Relaxed structures: Imm2 Cu2SnTe3(010) on F-43m InAs(110)

1 cell of Cu2SnTe3(010) on 1 of InAs(110), with [100] along [1-10]; the film is strained by +0.8% and −1.0% in the plane and +0.1% along its normal. The learned potential PET-MAD placed the film on the substrate, for up to three pairs of terminations. DFT then relaxed up to 6 Å on each side of the interface, with the rest of the substrate held and the rest of the film rigid, and the same atoms of each slab alone.

The interface (11 As, 4 Cu, 11 In, 2 Sn and 6 Te atoms), relaxed in r2SCAN+rVV10:
34
Lattice="4.3047 0 0 0 6.0877 0 0 0 48" pbc="T T F"
As 2.158 1.722 6.532
In 0.003 0.433 7.264
In 2.162 3.034 8.843
As 0.009 4.554 8.966
In 0.003 0.021 11.118
As 2.156 1.553 11.059
In 2.152 3.044 13.235
As 0 4.566 13.235
In 0 0 15.387
As 2.152 1.522 15.387
In 2.152 3.044 17.54
As 0 4.566 17.54
In 0 0 19.692
As 2.152 1.522 19.692
In 2.152 3.044 21.844
As 0 4.566 21.844
In 4.297 0.015 23.974
As 2.145 1.535 24.005
As 4.292 4.56 26.11
In 2.139 3.037 26.184
In 4.287 0.165 28.109
As 2.134 1.623 28.401
Cu 2.129 2.964 30.33
Te 4.281 4.344 30.326
Te 2.126 1.728 32.595
Sn 4.279 5.952 32.599
Cu 2.123 3.059 34.792
Te 4.276 4.421 34.909
Te 2.121 1.375 36.721
Cu 4.274 0.011 36.84
Te 4.281 4.729 39.02
Sn 2.132 2.869 39.073
Cu 4.273 0.474 40.747
Te 2.12 1.551 41.477

The strained slab of Imm2 Cu2SnTe3(010) alone (4 Cu, 2 Sn and 6 Te atoms), relaxed in r2SCAN+rVV10:
12
Lattice="4.3047 0 0 0 6.0877 0 0 0 25.6" pbc="T T F"
Te 4.279 4.573 7.149
Cu 2.126 3.515 7.891
Sn 4.279 5.911 9.547
Te 2.126 1.695 9.614
Cu 2.124 3.059 11.792
Te 4.276 4.42 11.898
Te 2.118 1.372 13.715
Cu 4.271 0.008 13.834
Te 4.278 4.726 16.015
Sn 2.129 2.866 16.068
Cu 4.269 0.47 17.741
Te 2.117 1.548 18.472
